Relaxed point defects in CaNi3Al2 (P6/mmm)

Each is one defect in a periodic cell, named by the atoms that it adds and removes. Nearby atoms may have rearranged, and its site needn't be the most stable one. Unless it was free, the lattice is the bulk crystal's, which may come from another functional.

One Ca vacancy (Al18Ca8Ni27), relaxed in r2SCAN+rVV10:
53
Lattice="8.9687 0 -3.8191 -4.4844 7.7672 -3.8191 4.4844 7.7672 3.8191" pbc="T T T"
Al 5.918 5.286 -5.714
Al 1.618 7.768 -5.714
Al 5.918 10.251 -5.714
Ca 4.484 7.768 -4.006
Ni 6.655 1.337 -3.804
Ni 8.969 2.673 -3.804
Ni 2.242 3.884 -3.803
Ni 6.736 3.869 -3.804
Ni 4.488 4.986 -3.806
Ni -2.171 6.432 -3.804
Ni 2.073 6.38 -3.806
Ni 6.892 6.374 -3.806
Ni -0.018 7.768 -3.804
Ni 8.969 7.768 -3.803
Ni -2.171 9.104 -3.804
Ni 2.073 9.156 -3.806
Ni 6.892 9.162 -3.806
Ni 4.488 10.55 -3.806
Ni 2.242 11.652 -3.803
Ni 6.736 11.667 -3.804
Ni 8.969 12.864 -3.804
Ni 6.655 14.199 -3.804
Al 1.433 2.483 -1.894
Al 7.536 2.482 -1.894
Ca 4.485 2.583 -1.895
Ca -0.006 5.176 -1.895
Ca 8.975 5.175 -1.895
Al 3.06 5.301 -1.895
Al 5.909 5.3 -1.893
Al -1.619 7.768 -1.894
Al 1.635 7.768 -1.893
Al 7.334 7.768 -1.895
Al 10.587 7.768 -1.894
Al 3.06 10.236 -1.895
Al 5.909 10.236 -1.893
Ca -0.006 10.36 -1.895
Ca 8.975 10.361 -1.895
Ca 4.485 12.953 -1.895
Al 1.433 13.053 -1.894
Al 7.536 13.054 -1.894
Ni 2.233 3.869 0.015
Ni 4.481 4.987 0.019
Ni 2.078 6.374 0.019
Ni 6.895 6.381 0.019
Ni 8.987 7.768 0.015
Ni 2.078 9.162 0.019
Ni 6.895 9.155 0.019
Ni 4.481 10.549 0.019
Ni 2.233 11.667 0.015
Ca 4.484 7.768 0.224
Al 3.051 5.285 1.926
Al 7.352 7.768 1.926
Al 3.051 10.251 1.926

One Ni vacancy (Al18Ca9Ni26), relaxed in r2SCAN+rVV10:
53
Lattice="8.9687 0 -3.8191 -4.4844 7.7672 -3.8191 4.4844 7.7672 3.8191" pbc="T T T"
Al 5.954 10.255 -5.77
Al 5.916 5.297 -5.735
Al 1.617 7.762 -5.719
Ni 4.487 10.527 -3.901
Ni 6.631 3.829 -3.826
Ni 4.473 4.995 -3.823
Ni -2.096 6.409 -3.818
Ni 2.085 6.368 -3.817
Ni 6.89 6.355 -3.817
Ni 0.021 7.74 -3.814
Ca 4.485 7.766 -3.841
Ni -1.982 9.155 -3.817
Ni 2.086 9.154 -3.811
Ni 6.884 9.159 -3.811
Ni 2.248 11.65 -3.819
Ni 6.725 11.66 -3.824
Al 7.509 2.488 -1.955
Al 1.46 2.488 -1.864
Ca 4.484 2.587 -1.91
Ca -0.003 5.184 -1.926
Ca 8.971 5.184 -1.893
Al 3.049 5.277 -1.908
Al 5.919 5.277 -1.911
Al -1.613 7.763 -1.894
Al 1.632 7.759 -1.905
Al 7.337 7.759 -1.914
Al 10.582 7.763 -1.925
Al 3.095 10.254 -1.91
Al 5.873 10.254 -1.909
Ca 0.032 10.362 -1.88
Ca 8.936 10.362 -1.939
Ca 4.484 12.945 -1.91
Al 1.438 13.058 -1.902
Al 7.531 13.058 -1.918
Ca 0 0.139 0
Ni 2.338 3.829 0.007
Ni 4.496 4.995 0.004
Ni 2.078 6.355 -0.002
Ni 6.884 6.368 -0.002
Ni 11.064 6.409 -0.001
Ni 8.948 7.74 -0.005
Ni 0 7.752 0
Ca 4.483 7.766 0.021
Ni 2.085 9.159 -0.008
Ni 6.883 9.154 -0.008
Ni 10.951 9.155 -0.002
Ni 6.721 11.65 0
Ni 2.244 11.66 0.005
Ni 0 12.82 0
Ni 4.482 10.527 0.081
Al 3.053 5.297 1.916
Al 7.351 7.762 1.9
Al 3.015 10.255 1.951

One Al vacancy (Al17Ca9Ni27), relaxed in r2SCAN+rVV10:
53
Lattice="8.9687 0 -3.8191 -4.4844 7.7672 -3.8191 4.4844 7.7672 3.8191" pbc="T T T"
Ca 4.5 7.767 -7.609
Al 5.893 5.277 -5.731
Al 1.618 7.767 -5.721
Al 5.893 10.257 -5.731
Ni 6.923 6.435 -3.885
Ca 4.505 7.767 -3.862
Ni 6.923 9.099 -3.885
Ni 8.958 2.792 -3.813
Ni 6.723 3.899 -3.842
Ni 4.472 4.986 -3.827
Ni -2.048 6.433 -3.759
Ni 2.084 6.375 -3.815
Ni -0.001 7.767 -3.834
Ni 8.97 7.767 -3.804
Ni -2.048 9.102 -3.759
Ni 2.084 9.159 -3.815
Ni 4.472 10.548 -3.827
Ni 6.723 11.635 -3.842
Ni 8.958 12.743 -3.813
Al 1.447 2.481 -1.871
Al 7.516 2.495 -1.916
Ca 4.484 2.594 -1.904
Ca 8.966 5.188 -1.911
Ca -0.042 5.265 -1.913
Al 3.048 5.268 -1.904
Al 5.931 5.314 -1.949
Al 1.7 7.767 -1.909
Al 7.327 7.767 -1.913
Al 10.595 7.767 -1.919
Al 5.931 10.22 -1.949
Ca -0.042 10.269 -1.913
Al 3.048 10.266 -1.904
Ca 8.966 10.346 -1.911
Ca 4.484 12.94 -1.904
Al 7.516 13.04 -1.916
Al 1.447 13.053 -1.871
Ni 2.247 3.876 0.023
Ni 6.724 3.893 -0.001
Ni 4.503 4.984 0
Ni 2.077 6.372 -0.002
Ni 6.882 6.375 0.003
Ni 11.042 6.383 -0.004
Ca 4.489 7.767 0.005
Ni 8.965 7.767 -0.002
Ni 2.077 9.162 -0.002
Ni 6.882 9.16 0.003
Ni 11.042 9.152 -0.004
Ni 4.503 10.551 0
Ni 6.724 11.642 -0.001
Ni 2.247 11.658 0.023
Al 3.067 5.28 1.909
Al 7.334 7.767 1.915
Al 3.067 10.254 1.909
